Relaxed surfaces of Ba4Zr3TiO12 (P4/mmm)

Miller indices refer to the conventional cell with roughly a = 4.2 Å, c = 16.8 Å. A slab's termination, or an adsorbate's site, needn't be the most stable one. Unless it was free, the lattice is the bulk crystal's, which may come from another functional.

A (001) slab (4 Ba, 12 O, 1 Ti and 3 Zr atoms), relaxed in r2SCAN with the first 8 atoms held:
20
Lattice="4.1648 0 0 0 4.1648 0 0 0 30.2382" pbc="T T F"
O 2.082 0 13.905
O 0 2.082 13.905
Zr 2.082 2.082 13.902
Ba 0 0 16.004
O 2.082 2.082 16.006
O 2.082 0 18.12
O 0 2.082 18.12
Zr 2.082 2.082 18.12
O 2.082 2.082 7.933
Ba 0 0 8.037
O 2.082 0 9.812
O 0 2.082 9.812
Ti 2.082 2.082 9.788
Ba 0 0 11.821
O 2.082 2.082 11.777
Ba 0 0 20.33
O 2.082 2.082 20.254
Zr 2.082 2.082 22.246
O 2.082 0 22.284
O 0 2.082 22.284

A (001) slab (8 Ba, 24 O, 2 Ti and 6 Zr atoms), relaxed in r2SCAN with the first 14 atoms held:
40
Lattice="4.1648 0 0 0 8.3295 0 0 0 32.3665" pbc="T T F"
Ba 0 0 14.067
O 2.082 2.082 14.069
Ba 0 4.165 14.067
O 2.082 6.247 14.069
O 2.082 0 16.183
O 0 2.082 16.183
Zr 2.082 2.082 16.183
O 2.082 4.165 16.183
O 0 6.247 16.183
Zr 2.082 6.247 16.183
Ba 0 0 18.3
O 2.082 2.082 18.297
Ba 0 4.165 18.3
O 2.082 6.247 18.297
O 0 1.741 7.831
Ti 2.082 2.143 8.018
O 2.082 3.825 8.022
Ba 0 4.386 9.701
O 2.082 1.772 9.78
O 2.082 6.396 9.904
Ba 0 8.267 9.929
O 2.082 4.128 11.846
O 0 2.062 11.87
Zr 2.082 6.243 11.915
O 2.082 0.012 12.044
Zr 2.082 2.079 11.987
O 0 6.205 11.997
O 2.082 4.176 20.322
O 0 2.04 20.369
Zr 2.082 6.243 20.379
Zr 2.082 2.078 20.451
O 0 6.227 20.496
O 2.082 8.293 20.521
Ba 0 4.102 22.438
O 2.082 2.231 22.463
O 2.082 5.936 22.587
Ba 0 0.221 22.665
Ti 2.082 6.308 24.349
O 2.082 7.99 24.345
O 0 5.906 24.536

A (100) slab (12 Ba, 36 O, 3 Ti and 9 Zr atoms), relaxed in r2SCAN with the first 20 atoms held:
60
Lattice="4.1648 0 0 0 16.5665 0 0 0 26.2119" pbc="T T F"
O 0 0 12.065
Zr 2.082 0 12.065
O 2.082 2.114 12.065
O 0 4.215 12.065
Zr 2.082 4.218 12.065
O 2.082 6.355 12.065
O 0 8.283 12.065
Ti 2.082 8.283 12.065
O 2.082 10.212 12.065
Zr 2.082 12.348 12.065
O 0 12.352 12.065
O 2.082 14.452 12.065
O 2.082 0 14.147
Ba 0 2.116 14.147
O 2.082 4.215 14.147
Ba 0 6.346 14.147
O 2.082 8.283 14.147
Ba 0 10.22 14.147
O 2.082 12.352 14.147
Ba 0 14.45 14.147
O 0 0 7.873
Zr 2.082 0 7.946
O 0 4.225 7.863
O 0 12.341 7.863
O 2.082 2.121 7.954
Zr 2.082 4.238 7.95
O 2.082 6.373 7.979
O 2.082 10.193 7.979
Zr 2.082 12.328 7.95
O 2.082 14.446 7.954
O 0 8.283 8.199
Ti 2.082 8.283 8.218
Ba 0 2.114 9.835
Ba 0 14.453 9.835
O 2.082 0 9.928
O 2.082 4.216 9.933
Ba 0 6.298 9.933
Ba 0 10.268 9.933
O 2.082 12.35 9.933
O 2.082 8.283 10.067
O 2.082 6.325 16.237
O 0 8.283 16.231
O 2.082 10.242 16.237
O 0 0 16.283
Zr 2.082 0 16.305
O 2.082 2.106 16.277
O 0 4.199 16.277
Zr 2.082 4.207 16.284
Ti 2.082 8.283 16.26
O 0 12.367 16.277
Zr 2.082 12.36 16.284
O 2.082 14.46 16.277
Ba 0 6.289 18.127
O 2.082 8.283 18.14
Ba 0 10.277 18.127
Ba 0 2.111 18.211
Ba 0 14.455 18.211
O 2.082 0 18.349
O 2.082 4.215 18.33
O 2.082 12.351 18.33

A (101) slab (24 Ba, 72 O, 6 Ti and 18 Zr atoms), relaxed in r2SCAN with the first 44 atoms held:
120
Lattice="8.3295 0 0 0 17.0819 0 0 0 27.9631" pbc="T T F"
Ba 0 12.999 11.939
Ba 4.165 12.999 11.939
O 2.082 4.64 11.985
O 6.247 4.64 11.985
O 0 6.51 12.455
Ti 2.082 6.51 12.455
O 4.165 6.51 12.455
Ti 6.247 6.51 12.455
O 2.082 15.051 12.455
O 6.247 15.051 12.455
O 2.082 8.38 12.925
O 6.247 8.38 12.925
Ba 0 0.022 12.971
Ba 4.165 0.022 12.971
O 0 10.456 13.447
Zr 2.082 10.453 13.446
O 4.165 10.456 13.447
Zr 6.247 10.453 13.446
O 2.082 2.057 13.483
O 6.247 2.057 13.483
Ba 0 4.124 14.002
Ba 4.165 4.124 14.002
O 2.082 12.493 13.959
O 6.247 12.493 13.959
O 2.082 6.002 14.475
O 6.247 6.002 14.475
O 0 14.543 14.475
Zr 2.082 14.543 14.475
O 4.165 14.543 14.475
Zr 6.247 14.543 14.475
Ba 0 7.881 14.947
Ba 4.165 7.881 14.947
O 2.082 16.594 14.99
O 6.247 16.594 14.99
O 0 1.549 15.502
O 4.165 1.549 15.502
Zr 2.082 1.552 15.503
Zr 6.247 1.552 15.503
O 2.082 9.948 15.467
O 6.247 9.948 15.467
O 2.082 3.625 16.024
O 6.247 3.625 16.024
Ba 0 11.983 15.978
Ba 4.165 11.983 15.978
O 2.704 6.438 7.877
O 5.613 6.452 7.877
Ba 0 14.331 8.051
O 1.788 16.212 8.465
O 6.543 16.211 8.465
O 8.328 7.316 8.604
Ti 1.829 7.602 8.73
Ti 6.499 7.605 8.733
O 2.243 9.426 8.892
O 6.087 9.428 8.897
Ba 0 1.041 9.021
Ba 4.163 0.966 9.012
O 0 11.549 9.037
O 2.099 3.027 9.431
O 6.234 3.029 9.432
Zr 2.094 11.433 9.452
Zr 6.236 11.434 9.454
O 4.165 11.535 9.481
Ba 4.164 5.005 9.582
O 1.974 13.461 9.82
O 6.356 13.462 9.821
Ba 0.001 4.876 9.941
Zr 2.098 15.564 10.329
Zr 6.232 15.565 10.33
O 2.102 7.056 10.503
O 6.228 7.054 10.506
O 0 15.456 10.548
O 4.165 15.666 10.457
O 2.052 0.508 10.966
O 6.279 0.509 10.965
Ba 4.164 8.895 10.965
Ba 0.001 8.897 11.102
O 4.165 2.467 11.443
O 0.001 2.574 11.449
Zr 2.101 2.568 11.398
Zr 6.229 2.567 11.4
O 1.986 10.967 11.371
O 6.344 10.968 11.373
O 4.25 5.529 16.483
O 0.082 5.558 16.476
Ti 6.121 5.57 16.501
O 2.168 13.966 16.541
Ti 1.94 5.489 16.559
O 6.159 14.024 16.561
O 2.13 7.411 16.95
O 6.262 7.466 16.866
Ba 4.224 16.111 17.011
Ba 8.249 16.092 17.058
O 4.165 9.555 17.393
O 0.003 9.369 17.46
O 6.236 0.926 17.551
O 2.087 1.089 17.647
Zr 2.061 9.414 17.573
Zr 6.268 9.478 17.57
Ba 4.246 3.231 18.049
Ba 8.169 3.249 18.066
O 2.149 11.508 18.071
O 6.156 11.539 18.091
O 6.315 5.206 18.307
O 2.065 5.041 18.371
Zr 2.073 13.48 18.441
O 0 13.54 18.538
Zr 6.239 13.603 18.5
Ba 4.126 6.934 18.843
Ba 8.237 7.031 18.867
O 4.135 13.359 18.92
O 2.106 15.554 18.891
O 6.197 15.579 18.964
Zr 2.076 0.31 19.44
O 5.988 8.773 19.431
Zr 6.227 0.667 19.549
O 2.375 8.823 19.461
O 0.078 0.608 19.761
O 4.05 0.646 19.786
O 6.222 2.539 19.767
Ba 4.178 10.658 19.857

A (201) slab (20 Ba, 60 O, 5 Ti and 15 Zr atoms), relaxed in r2SCAN with the first 45 atoms held:
100
Lattice="4.1648 0 0 0 33.3937 0 0 0 27.9298" pbc="T T F"
Ba 0 9.621 11.766
O 2.082 26.309 11.765
O 2.082 11.736 12.032
O 0 28.433 12.032
Zr 2.082 28.429 12.032
Ba 0 13.818 12.294
O 2.082 30.517 12.294
O 2.082 15.918 12.558
O 0 32.615 12.558
Zr 2.082 32.615 12.558
O 2.082 1.319 12.822
Ba 0 18.018 12.822
O 0 3.403 13.084
Zr 2.082 3.406 13.084
O 2.082 20.1 13.084
Ba 0 22.215 13.349
O 2.082 5.526 13.35
O 0 7.439 13.591
Ti 2.082 7.439 13.591
O 2.082 24.136 13.591
O 2.082 9.353 13.831
Ba 0 26.058 13.833
O 0 11.476 14.098
Zr 2.082 11.473 14.098
O 2.082 28.173 14.098
O 2.082 13.56 14.36
Ba 0 30.255 14.36
O 0 15.658 14.624
Zr 2.082 15.658 14.624
O 2.082 32.355 14.624
Ba 0 1.061 14.888
O 2.082 17.756 14.888
O 2.082 3.143 15.15
O 0 19.84 15.15
Zr 2.082 19.843 15.15
Ba 0 5.258 15.416
O 2.082 21.963 15.417
O 2.082 7.18 15.657
O 0 23.877 15.657
Ti 2.082 23.877 15.657
Ba 0 9.101 15.899
O 2.082 25.79 15.898
O 2.082 11.216 16.164
O 0 27.913 16.164
Zr 2.082 27.91 16.164
O 2.082 12.855 7.975
Ba 0 14.485 8.065
O 2.082 16.455 8.396
Ba 0 18.569 8.794
O 2.082 20.597 8.935
Ba 0 22.667 9.394
O 2.082 24.623 9.629
Zr 2.082 12.207 9.8
O 0 11.722 9.902
Ba 0 26.614 9.906
O 2.082 28.681 10.002
O 2.082 14.087 10.365
O 0 16.179 10.42
Zr 2.082 16.219 10.432
Ba 0 30.783 10.375
O 2.082 32.848 10.52
O 2.082 18.274 10.724
Ba 0 1.577 10.903
O 0 20.346 10.962
Zr 2.082 20.367 10.978
O 2.082 3.627 11.051
O 2.082 22.445 11.271
Ba 0 5.713 11.485
O 0 24.385 11.524
Ti 2.082 24.39 11.503
O 2.082 7.663 11.697
O 2.082 29.936 16.379
Ba 0 13.282 16.558
O 0 32.035 16.608
Zr 2.082 32.135 16.599
O 2.082 15.353 16.733
O 2.082 0.764 16.841
Zr 2.082 2.934 17.128
Ba 0 17.45 17.101
O 0 2.829 17.159
O 2.082 19.518 17.244
O 2.082 4.968 17.399
O 0 6.913 17.478
Ti 2.082 6.961 17.468
Ba 0 21.568 17.498
O 2.082 23.542 17.575
O 2.082 8.792 17.894
Zr 2.082 10.942 18.141
O 0 10.891 18.18
Ba 0 25.459 18.186
O 2.082 12.98 18.432
Zr 2.082 15.125 18.709
O 0 15.057 18.766
O 2.082 17.162 18.959
Zr 2.082 19.311 19.232
O 0 19.214 19.282
Ti 2.082 23.331 19.441
O 2.082 21.334 19.453
O 0 23.282 19.452
O 2.082 25.096 19.714
